Relaxed point defects in In2Ga4O9 (P-3c1)

Each is one defect in a periodic cell, named by the atoms that it adds and removes. Nearby atoms may have rearranged, and its site needn't be the most stable one. Unless it was free, the lattice is the bulk crystal's, which may come from another functional.

In in place of one O atom (Ga32In17O71, charge +2, atomic moments summing to 0.9 μB), loosely relaxed in r2SCAN:
120
Lattice="10.3154 0 0 5.1577 8.9334 0 0 0 13.8391" pbc="T T T"
Ga 5.209 3.009 0.189
Ga 10.294 3.006 0.211
Ga 7.723 7.436 0.233
Ga 12.907 7.458 0.243
O 1.865 0.183 0.95
O 4.164 1.548 0.892
O 1.78 2.876 0.942
O 7.113 0.142 1.122
O 9.276 1.609 1.11
O 6.887 2.71 1.134
O 4.512 4.586 1.102
O 9.665 4.619 1.108
O 6.668 6.068 1.139
O 11.786 6.119 1.133
O 4.313 7.195 1.117
O 9.409 7.251 1.189
In 5.206 0.009 1.9
In 7.742 4.434 1.913
In 12.905 4.562 1.93
In 5.157 8.921 1.937
Ga 2.642 1.648 2.022
Ga 7.731 1.46 2.601
Ga 5.175 5.943 2.585
Ga 10.322 5.924 2.595
O 3.45 3.094 3.432
O 11.249 4.435 3.445
O 3.422 5.89 3.45
O 13.786 8.893 3.447
O 5.919 1.37 3.464
O 11.053 1.412 3.509
O 8.531 2.98 3.47
O 6.113 4.473 3.46
O 8.611 5.748 3.463
O 5.951 7.483 3.467
O 11.102 7.5 3.467
In 2.749 0.827 4.265
Ga 5.186 3.005 4.263
Ga 10.282 2.978 4.311
Ga 7.718 7.159 4.286
Ga 12.9 7.384 4.281
In 7.737 4.351 5.029
In 2.58 4.45 4.993
In 15.341 8.894 5.024
In 10.467 8.814 5.103
O 4.186 1.571 5.747
O 9.459 1.74 5.828
O 6.602 2.773 5.772
O 11.872 2.817 5.807
O 4.515 4.261 5.793
O 9.676 4.304 5.799
O 6.921 6.16 5.79
O 12.037 6.192 5.771
O 14.399 7.242 5.798
O 12.354 8.774 5.808
O 9.246 7.314 5.868
O 6.91 8.924 6.001
Ga 7.753 1.472 6.706
Ga 5.17 5.91 6.666
Ga 10.329 5.927 6.69
Ga 2.527 1.536 6.936
Ga 5.185 2.983 7.202
Ga 10.297 2.977 7.201
Ga 7.753 7.435 7.227
Ga 12.926 7.412 7.208
O 6.22 1.57 8.017
O 8.565 2.733 8.043
O 5.846 4.591 8.016
O 10.987 4.59 8.036
O 3.676 6.039 8.042
O 6.016 7.18 8.044
O 11.188 7.196 8.034
O 3.215 0.118 8.128
O 8.414 0.117 8.053
O 3.487 2.744 8.079
O 8.83 6.054 8.067
O 1.051 1.677 8.175
In 2.588 4.467 8.869
In 7.748 4.468 8.868
In 5.176 8.925 8.858
In 10.325 8.91 8.864
Ga 5.174 5.962 9.544
Ga 7.754 1.483 9.558
Ga 10.324 5.952 9.552
Ga 2.589 1.478 9.678
O 4.357 1.426 10.388
O 9.489 1.426 10.383
O 6.921 3.035 10.36
O 1.778 3.052 10.404
O 4.253 4.485 10.365
O 9.403 4.463 10.375
O 6.924 5.898 10.381
O 12.076 5.908 10.374
O 4.339 7.498 10.373
O 9.514 7.489 10.384
O 6.805 8.921 10.407
O 11.987 8.928 10.369
Ga 5.177 3 11.177
Ga 10.316 2.976 11.188
Ga 7.763 7.431 11.202
Ga 12.909 7.445 11.201
In 5.214 0.007 11.898
In 7.754 4.474 11.898
In 12.889 4.506 11.905
In 5.142 8.908 11.906
O 11.146 1.75 12.636
O 3.689 2.891 12.615
O 8.418 8.769 12.631
O 6.05 1.755 12.679
O 8.815 2.876 12.712
O 5.834 4.355 12.705
O 10.96 4.356 12.692
O 8.593 6.202 12.734
O 13.748 6.213 12.716
O 6.243 7.324 12.709
O 11.398 7.338 12.729
O 13.545 8.803 12.711
Ga 2.595 1.482 13.249
Ga 7.758 1.495 13.563
Ga 5.165 5.964 13.566
Ga 10.318 5.964 13.561

In in place of one O atom (Ga32In17O71, charge +4, atomic moments summing to 0.7 μB), loosely relaxed in r2SCAN:
120
Lattice="10.3154 0 0 5.1577 8.9334 0 0 0 13.8391" pbc="T T T"
Ga 5.172 2.99 0.231
Ga 10.352 2.971 0.243
Ga 12.908 7.422 0.238
Ga 7.763 7.436 0.253
O 7.028 0.14 1.004
O 9.268 1.539 1.03
O 6.949 2.786 1.023
O 1.988 0.135 1.145
O 4.143 1.615 1.148
O 4.558 4.597 1.141
O 6.666 6.091 1.14
O 11.837 6.076 1.148
O 4.304 7.204 1.131
O 9.484 7.17 1.144
O 1.748 2.718 1.159
O 9.691 4.558 1.152
In 2.625 4.465 1.894
In 7.758 4.51 1.912
In 5.217 8.908 1.88
In 10.312 8.907 1.924
Ga 7.722 1.479 2.176
Ga 2.612 1.489 2.583
Ga 5.206 5.935 2.587
Ga 10.348 5.982 2.576
O 8.653 2.938 3.444
O 11.33 4.556 3.445
O 6.014 7.507 3.442
O 13.734 8.899 3.393
O 3.549 0.012 3.455
O 11.127 1.42 3.459
O 6.161 1.488 3.509
O 3.398 3.024 3.473
O 6.151 4.441 3.482
O 3.487 5.83 3.464
O 8.602 5.876 3.46
O 11.167 7.538 3.484
Ga 10.475 3.089 4.159
Ga 12.918 7.285 4.223
Ga 5.123 3.01 4.274
Ga 7.781 7.437 4.26
In 7.98 1.448 4.789
In 2.608 4.442 5.034
In 7.745 4.583 5.035
In 5.291 8.871 4.974
In 10.253 8.909 5.017
O 11.751 2.81 5.749
O 9.679 4.204 5.736
O 4.357 1.781 5.786
O 4.55 4.345 5.79
O 12.063 6.231 5.77
O 6.842 6.269 5.778
O 9.236 7.274 5.772
O 14.336 7.42 5.767
O 7.175 8.818 5.761
O 6.81 2.871 5.897
O 6.967 0.034 6.017
Ga 2.592 1.482 6.669
Ga 5.147 5.998 6.685
Ga 10.325 5.963 6.663
Ga 5.058 3.048 7.23
Ga 7.74 7.439 7.203
Ga 12.875 7.44 7.226
Ga 7.515 1.509 7.271
Ga 10.417 3.073 7.252
O 3.226 0.144 8.031
O 1.017 1.571 7.962
O 3.338 2.764 8.01
O 8.696 2.757 7.988
O 5.825 4.621 8.044
O 11.024 4.661 8.005
O 8.811 6.032 8.002
O 3.656 6.078 8.008
O 5.996 7.231 8.023
O 11.141 7.226 8.041
O 8.317 0.104 8.224
O 6.032 1.742 8.266
In 10.311 0 8.882
In 7.749 4.444 8.869
In 2.602 4.504 8.9
In 10.268 8.916 8.915
Ga 2.58 1.491 9.572
Ga 5.188 5.96 9.562
Ga 10.315 5.961 9.561
Ga 7.746 1.421 9.976
O 1.657 -0.001 10.372
O 4.3 1.422 10.421
O 9.537 1.434 10.431
O 6.943 3.041 10.43
O 12.064 3.036 10.36
O 4.251 4.462 10.373
O 9.408 4.462 10.359
O 6.932 5.896 10.372
O 12.069 5.89 10.384
O 4.346 7.488 10.389
O 9.477 7.485 10.388
O 11.925 8.873 10.462
Ga 5.144 2.969 11.22
Ga 10.348 3.009 11.24
Ga 7.734 7.442 11.212
Ga 12.921 7.392 11.244
In 2.597 4.452 11.917
In 7.746 4.506 11.926
In 5.215 8.918 11.933
In 10.292 8.893 11.962
O 6.006 1.732 12.665
O 11.193 1.735 12.73
O 3.667 2.868 12.741
O 8.844 2.884 12.674
O 5.818 4.334 12.708
O 10.994 4.326 12.73
O 8.614 6.202 12.737
O 13.755 6.182 12.728
O 6.261 7.313 12.724
O 11.411 7.307 12.728
O 8.381 8.793 12.733
O 13.576 8.783 12.667
Ga 7.757 1.488 13.373
Ga 2.602 1.49 13.576
Ga 5.173 5.948 13.564
Ga 10.341 5.939 13.573
